Relaxed surfaces of Mn6Ga2C (Fm-3m)

Miller indices refer to the conventional cell with roughly a = 7.8 Å. A slab's termination, or an adsorbate's site, needn't be the most stable one. Unless it was free, the lattice is the bulk crystal's, which may come from another functional.

A (111) slab (6 C, 12 Ga and 36 Mn atoms), relaxed in r2SCAN:
54
Lattice="5.5687 0 0 0 9.3958 0 0 0 25.566" pbc="T T F"
Mn 1.347 2.198 7.14
Mn 4.221 2.198 7.14
Mn 0 4.424 7.129
Ga 2.784 4.577 7.077
Mn 1.437 6.896 7.14
Mn 4.132 6.896 7.14
Mn 2.784 9.122 7.129
Ga 0 9.275 7.077
C 2.784 1.382 8.225
C 0 6.08 8.225
Mn 1.397 0.559 9.439
Mn 4.172 0.559 9.439
Ga 0 2.9 9.43
Mn 2.784 2.979 9.446
Mn 1.388 5.257 9.439
Mn 4.181 5.257 9.439
Ga 2.784 7.598 9.43
Mn 0 7.677 9.446
Mn 0 1.227 11.604
Ga 2.784 1.27 11.65
Mn 2.784 5.925 11.604
Ga 0 5.968 11.65
Mn 1.407 3.634 11.664
Mn 4.162 3.634 11.664
Mn 1.378 8.332 11.664
Mn 4.191 8.332 11.664
C 0 2.795 12.783
C 2.784 7.493 12.783
Mn 1.407 1.956 13.902
Mn 4.162 1.956 13.902
Ga 2.784 4.32 13.916
Mn 1.378 6.654 13.902
Mn 4.191 6.654 13.902
Ga 0 9.018 13.916
Mn 0 4.363 13.962
Mn 2.784 9.061 13.962
Mn 1.388 0.333 16.127
Mn 4.181 0.333 16.127
Mn 2.784 2.611 16.12
Ga 0 2.69 16.136
Mn 1.397 5.031 16.127
Mn 4.172 5.031 16.127
Mn 0 7.309 16.12
Ga 2.784 7.388 16.136
C 2.784 4.208 17.341
C 0 8.906 17.341
Mn 0 1.166 18.437
Mn 1.347 3.392 18.425
Mn 4.221 3.392 18.425
Mn 2.784 5.864 18.437
Mn 1.437 8.09 18.425
Mn 4.132 8.09 18.425
Ga 2.784 1.013 18.489
Ga 0 5.711 18.489

A (100) slab (4 C, 8 Ga and 24 Mn atoms, net moment 1.7 μB), relaxed in r2SCAN with the first 18 atoms held:
36
Lattice="5.5687 0 0 0 5.5687 0 0 0 27.5851" pbc="T T F"
Mn 2.784 2.784 10.924
Mn 0 0 11.047
Ga 2.784 0 10.985
Ga 0 2.784 10.985
Mn 1.379 1.379 12.877
Mn 4.19 1.379 12.877
C 2.784 2.784 12.877
Mn 1.379 4.19 12.877
Mn 4.19 4.19 12.877
Mn 0 0 14.708
Ga 2.784 0 14.769
Ga 0 2.784 14.769
Mn 2.784 2.784 14.831
C 0 0 16.661
Mn 1.405 1.405 16.661
Mn 4.163 1.405 16.661
Mn 1.405 4.163 16.661
Mn 4.163 4.163 16.661
Mn 0 0 7.056
Ga 2.784 0 7.226
Ga 0 2.784 7.226
Mn 2.784 2.784 7.209
C 0 0 9.073
Mn 1.402 1.402 9.094
Mn 4.166 1.402 9.094
Mn 1.402 4.166 9.094
Mn 4.166 4.166 9.094
Mn 2.784 2.784 18.406
Mn 0 0 18.625
Ga 2.784 0 18.555
Ga 0 2.784 18.555
Mn 1.416 1.416 20.353
Mn 4.152 1.416 20.353
Mn 1.416 4.152 20.353
Mn 4.152 4.152 20.353
C 2.784 2.784 20.604

A (211) slab (8 C, 16 Ga and 48 Mn atoms), relaxed in r2SCAN:
72
Lattice="5.5687 0 0 0 13.4652 0 0 0 26.8137" pbc="T T F"
Mn 1.384 9.912 7.181
Mn 4.185 9.912 7.181
C 2.784 8.7 7.803
Mn 0 11.999 7.854
Ga 2.784 12.169 7.859
Mn 0 5.367 8.047
Ga 2.784 5.461 8.04
Mn 1.432 0.853 8.739
Mn 4.137 0.853 8.739
Mn 1.441 7.596 8.692
Mn 4.127 7.596 8.692
Mn 2.784 3.053 9.317
Ga 0 3.027 9.463
Ga 0 9.733 9.473
C 0 13.149 9.453
Mn 2.784 9.834 9.6
Mn 1.396 5.264 10.299
Mn 4.173 5.264 10.299
Mn 1.388 11.955 10.301
Mn 4.181 11.955 10.301
Mn 0 7.42 10.947
Ga 2.784 7.459 11.027
Mn 0 0.746 11.146
Ga 2.784 0.704 11.073
C 2.784 4.074 11.052
Mn 1.386 2.908 11.83
Mn 4.182 2.908 11.83
Mn 1.399 9.681 11.843
Mn 4.169 9.681 11.843
Ga 0 5.13 12.631
C 0 8.499 12.603
Ga 0 11.875 12.631
Mn 2.784 11.862 12.572
Mn 2.784 5.169 12.705
Mn 1.38 0.642 13.429
Mn 4.188 0.642 13.429
Mn 1.404 7.335 13.385
Mn 4.165 7.335 13.385
Mn 0 2.809 14.109
Ga 2.784 2.848 14.183
Mn 0 9.581 14.242
Ga 2.784 9.568 14.184
C 2.784 12.944 14.211
Mn 1.398 5.07 14.984
Mn 4.171 5.07 14.984
Mn 1.385 11.762 14.971
Mn 4.184 11.762 14.971
Mn 2.784 7.232 15.668
Ga 0 7.274 15.741
Ga 0 0.519 15.787
C 0 3.904 15.762
Mn 2.784 0.558 15.867
Mn 1.388 2.714 16.515
Mn 4.18 2.714 16.515
Mn 1.397 9.488 16.513
Mn 4.172 9.488 16.513
Mn 0 11.609 17.214
Ga 2.784 11.71 17.341
Ga 2.784 4.951 17.351
C 2.784 8.294 17.362
Mn 0 4.925 17.497
Mn 1.343 0.382 18.122
Mn 4.226 0.382 18.122
Mn 1.352 7.125 18.075
Mn 4.216 7.125 18.075
Ga 0 2.517 18.774
Mn 2.784 2.611 18.768
Ga 0 9.274 18.955
Mn 2.784 9.444 18.96
C 0 12.744 19.011
Mn 1.401 11.531 19.633
Mn 4.168 11.531 19.633

A (211) slab (8 C, 16 Ga and 48 Mn atoms, net moment 2.1 μB), relaxed in r2SCAN with the first 27 atoms held:
72
Lattice="5.5687 0 0 0 13.4652 0 0 0 27.6396" pbc="T T F"
Mn 1.405 3.091 11.849
Mn 4.163 3.091 11.849
Mn 1.379 9.845 11.835
Mn 4.19 9.845 11.835
Ga 2.784 5.317 12.624
C 2.784 8.683 12.624
Mn 0 12.015 12.574
Ga 2.784 12.049 12.624
Mn 0 5.351 12.675
Mn 1.405 0.81 13.399
Mn 4.163 0.81 13.399
Mn 1.379 7.521 13.414
Mn 4.19 7.521 13.414
Mn 2.784 2.979 14.138
Ga 0 3.014 14.189
Ga 0 9.746 14.189
Mn 2.784 9.781 14.24
C 0 13.113 14.189
Mn 1.379 5.239 14.964
Mn 4.19 5.239 14.964
Mn 1.405 11.95 14.979
Mn 4.163 11.95 14.979
Mn 0 7.409 15.703
Mn 0 0.745 15.805
Ga 2.784 0.711 15.754
C 2.784 4.077 15.754
Ga 2.784 7.443 15.754
Mn 1.407 10.034 7.177
Mn 4.162 10.034 7.177
C 0 8.796 7.781
Mn 2.784 12.133 7.859
Ga 0 12.304 7.858
Mn 1.352 0.998 8.707
Mn 4.217 0.998 8.707
Mn 1.365 7.769 8.764
Mn 4.203 7.769 8.764
Mn 0 3.147 9.342
Ga 2.784 3.249 9.42
C 2.784 13.313 9.442
Ga 2.784 9.928 9.495
Mn 0 10.024 9.591
Mn 1.413 5.406 10.282
Mn 4.156 5.406 10.282
Mn 1.396 12.14 10.315
Mn 4.172 12.14 10.315
C 0 4.251 11.006
Ga 0 7.607 11.043
Mn 2.784 7.58 10.995
Ga 0 0.877 11.067
Mn 2.784 0.938 11.121
Mn 1.375 2.915 16.519
Mn 4.194 2.915 16.519
Mn 1.389 9.655 16.512
Mn 4.18 9.655 16.512
Mn 2.784 11.782 17.285
Ga 0 11.862 17.315
Ga 0 5.112 17.413
C 0 8.481 17.398
Mn 2.784 5.128 17.476
Mn 1.389 0.59 18.015
Mn 4.179 0.59 18.015
Mn 1.432 7.316 18.107
Mn 4.137 7.316 18.107
Ga 2.784 2.833 18.805
Mn 0 2.77 18.863
C 2.784 12.932 18.949
Ga 2.784 9.49 18.95
Mn 0 9.687 18.969
Mn 1.354 11.805 19.74
Mn 4.214 11.805 19.74
Ga 0 0.514 20.395
Mn 2.784 0.82 20.421

A (221) slab (10 C, 20 Ga and 60 Mn atoms), relaxed in r2SCAN:
90
Lattice="5.5687 0 0 0 16.1275 0 0 0 28.6766" pbc="T T F"
Mn 1.479 14.69 7.287
Mn 4.089 14.69 7.287
Mn 0 12.343 7.83
Ga 2.784 12.452 7.765
Mn 1.346 10.174 8.442
Mn 4.223 10.174 8.442
C 0 14.274 8.479
Ga 0 7.918 9.016
Mn 2.784 7.779 9.112
Ga 2.784 16.088 9.064
Mn 0 0.037 9.194
Mn 1.44 5.612 9.701
Mn 4.128 5.612 9.701
C 2.784 9.674 9.703
Mn 1.39 13.741 9.862
Mn 4.179 13.741 9.862
Ga 2.784 3.377 10.273
Mn 0 3.221 10.36
Mn 2.784 11.553 10.435
Ga 0 11.472 10.458
C 0 5.108 10.956
Mn 1.397 1.155 11.066
Mn 4.171 1.155 11.066
Mn 1.397 9.219 11.096
Mn 4.172 9.219 11.096
Ga 2.784 6.925 11.714
Mn 0 7.003 11.691
Mn 2.784 14.964 11.704
Ga 0 15.035 11.782
C 2.784 0.679 12.384
Mn 1.388 4.685 12.361
Mn 4.181 4.685 12.361
Mn 1.404 12.783 12.404
Mn 4.164 12.783 12.404
Ga 0 2.432 13.034
Mn 2.784 2.53 13.042
Mn 0 10.45 13.011
Ga 2.784 10.508 13.028
Mn 1.392 0.186 13.721
Mn 4.177 0.186 13.721
Mn 1.374 8.255 13.666
Mn 4.195 8.255 13.666
C 0 12.287 13.711
Mn 2.784 5.93 14.266
Ga 0 5.975 14.295
Mn 0 14.121 14.411
Ga 2.784 14.077 14.382
Mn 1.393 3.739 14.957
Mn 4.176 3.739 14.957
C 2.784 7.764 14.965
Mn 1.41 11.796 15.01
Mn 4.158 11.796 15.01
Mn 0 1.396 15.636
Ga 2.784 1.492 15.644
Ga 0 9.542 15.648
Mn 2.784 9.6 15.665
C 0 3.245 16.294
Mn 1.38 7.268 16.272
Mn 4.189 7.268 16.272
Mn 1.396 15.366 16.316
Mn 4.173 15.366 16.316
Ga 2.784 5.017 16.896
Mn 0 5.088 16.974
Mn 2.784 13.048 16.985
Ga 0 13.126 16.962
Mn 1.387 2.77 17.613
Mn 4.182 2.77 17.613
Mn 1.387 10.832 17.58
Mn 4.181 10.832 17.58
C 2.784 14.943 17.721
Mn 0 8.498 18.241
Ga 2.784 8.579 18.218
Mn 2.784 0.702 18.317
Ga 0 0.547 18.405
Mn 1.395 6.311 18.816
Mn 4.174 6.311 18.816
C 0 10.378 18.972
Mn 1.344 14.439 18.975
Mn 4.225 14.439 18.975
Mn 2.784 3.887 19.486
Ga 0 3.965 19.615
Mn 0 12.272 19.565
Ga 2.784 12.133 19.661
C 2.784 5.779 20.199
Mn 1.439 9.877 20.233
Mn 4.13 9.877 20.233
Mn 2.784 7.71 20.848
Ga 0 7.6 20.912
Mn 1.305 5.363 21.392
Mn 4.264 5.363 21.392

A (210) slab (8 C, 16 Ga and 48 Mn atoms, net moment 1.7 μB), relaxed in r2SCAN with the first 28 atoms held:
72
Lattice="7.8753 0 0 3.9376 8.5309 0 0 0 28.2359" pbc="T T F"
Mn 7.875 4.811 11.518
Mn 3.938 2.178 12.347
Mn 7.875 2.161 12.38
C 3.938 6.435 12.363
Mn 5.925 6.435 12.363
Mn 9.826 6.435 12.363
Ga 1.969 3.848 13.236
Ga 5.906 3.848 13.236
Mn 7.875 8.059 13.208
Mn 3.938 8.168 13.265
Mn 1.95 1.261 14.11
C 3.938 1.261 14.11
Mn 5.925 1.261 14.11
Mn 3.938 5.518 14.126
Mn 7.875 5.535 14.093
Mn 7.875 2.885 14.955
Mn 3.938 2.994 15.011
Ga 5.906 7.205 14.983
Ga 9.844 7.205 14.983
Mn 7.875 0.361 15.84
Mn 3.938 0.344 15.873
Mn 5.888 4.618 15.856
C 7.875 4.618 15.856
Mn 9.863 4.618 15.856
Ga 1.969 2.03 16.73
Ga 5.906 2.03 16.73
Mn 3.938 6.241 16.701
Mn 7.875 6.35 16.758
Mn 7.875 0.957 7.316
Mn 7.875 6.405 7.979
Ga 2.059 2.317 8.091
Ga 5.816 2.317 8.091
Mn 3.938 6.788 8.055
C 7.875 8.276 8.7
Mn 7.875 3.873 8.781
Mn 3.938 3.958 8.846
Mn 5.943 8.29 8.875
Mn 9.808 8.29 8.875
Ga 5.884 5.614 9.603
Ga 9.866 5.614 9.603
Mn 7.875 1.31 9.788
Mn 3.938 1.423 9.77
C 7.875 3.073 10.609
Mn 3.938 7.331 10.604
Mn 7.875 7.318 10.623
Mn 1.986 3.075 10.664
Mn 5.89 3.075 10.664
Ga 1.985 0.486 11.473
Ga 5.89 0.486 11.473
Mn 3.938 4.681 11.454
Mn 3.938 3.714 17.599
Mn 7.875 3.704 17.624
C 3.938 7.973 17.603
Mn 5.934 7.97 17.561
Mn 9.817 7.97 17.561
Mn 7.875 1.2 18.445
Mn 3.938 1.124 18.484
Ga 5.915 5.399 18.48
Ga 9.835 5.399 18.48
Mn 1.997 2.782 19.384
Mn 5.878 2.782 19.384
Mn 7.875 7.101 19.362
Mn 3.938 7.155 19.403
C 3.938 2.798 19.524
Ga 2.053 0.249 20.128
Ga 5.823 0.249 20.128
Mn 7.875 4.332 20.177
Mn 3.938 4.652 20.245
Mn 7.875 1.628 20.921
Mn 5.977 6.29 21.035
Mn 9.773 6.29 21.035
C 7.875 5.98 21.134

A (210) slab (8 C, 16 Ga and 48 Mn atoms), relaxed in r2SCAN:
72
Lattice="7.8753 0 0 3.9376 8.5309 0 0 0 28.3091" pbc="T T F"
Mn 3.855 8.242 7.166
Ga 1.982 4.116 7.341
C 7.828 1.577 7.839
Mn 1.949 1.513 7.972
Mn 3.818 5.776 7.982
Mn 7.97 5.836 8.041
Mn 5.857 1.518 8.113
Ga 5.864 7.409 8.797
Mn 3.871 3.095 8.929
Mn 7.887 3.258 8.883
Ga 9.877 7.482 8.939
Mn 3.889 0.542 9.73
Mn 7.899 0.638 9.818
C 3.967 4.874 9.751
Mn 5.948 4.909 9.766
Mn 9.845 4.922 9.911
Ga 1.94 2.297 10.64
Ga 5.909 2.305 10.631
Mn 7.873 6.485 10.627
Mn 3.956 6.62 10.69
Mn 7.852 3.979 11.523
Mn 5.889 8.23 11.536
C 7.872 8.237 11.52
Mn 3.949 3.967 11.559
Mn 9.857 8.244 11.551
Mn 7.88 1.336 12.374
Mn 3.928 1.456 12.42
Ga 5.904 5.656 12.408
Ga 9.851 5.664 12.43
Mn 1.984 3.082 13.291
Mn 5.885 3.057 13.267
C 7.873 3.072 13.279
Mn 7.864 7.344 13.301
Mn 3.952 7.356 13.27
Mn 3.955 4.706 14.12
Ga 1.972 0.496 14.153
Ga 5.903 0.487 14.156
Mn 7.858 4.808 14.189
Mn 3.949 2.17 15.008
Mn 7.861 2.157 15.039
C 3.94 6.442 15.03
Mn 9.828 6.431 15.018
Mn 5.927 6.456 15.042
Ga 1.962 3.849 15.879
Ga 5.909 3.857 15.902
Mn 7.885 8.057 15.889
Mn 3.933 8.178 15.935
Mn 1.955 1.269 16.758
C 3.94 1.276 16.789
Mn 5.923 1.284 16.773
Mn 3.961 5.534 16.786
Mn 7.864 5.546 16.751
Mn 7.856 2.894 17.619
Mn 3.94 3.029 17.682
Ga 5.904 7.208 17.678
Ga 9.872 7.217 17.669
Mn 9.843 4.591 18.398
Mn 7.851 0.345 18.491
Mn 5.864 4.605 18.544
Mn 3.986 0.44 18.579
C 7.846 4.64 18.558
Ga 1.935 2.032 19.37
Mn 3.926 6.255 19.426
Mn 7.942 6.418 19.381
Ga 5.949 2.104 19.512
Mn 5.956 7.996 20.196
Mn 3.843 3.678 20.268
Mn 7.995 3.737 20.328
Mn 9.864 8 20.337
C 3.985 7.937 20.47
Ga 9.83 5.398 20.968
Mn 7.957 1.272 21.143
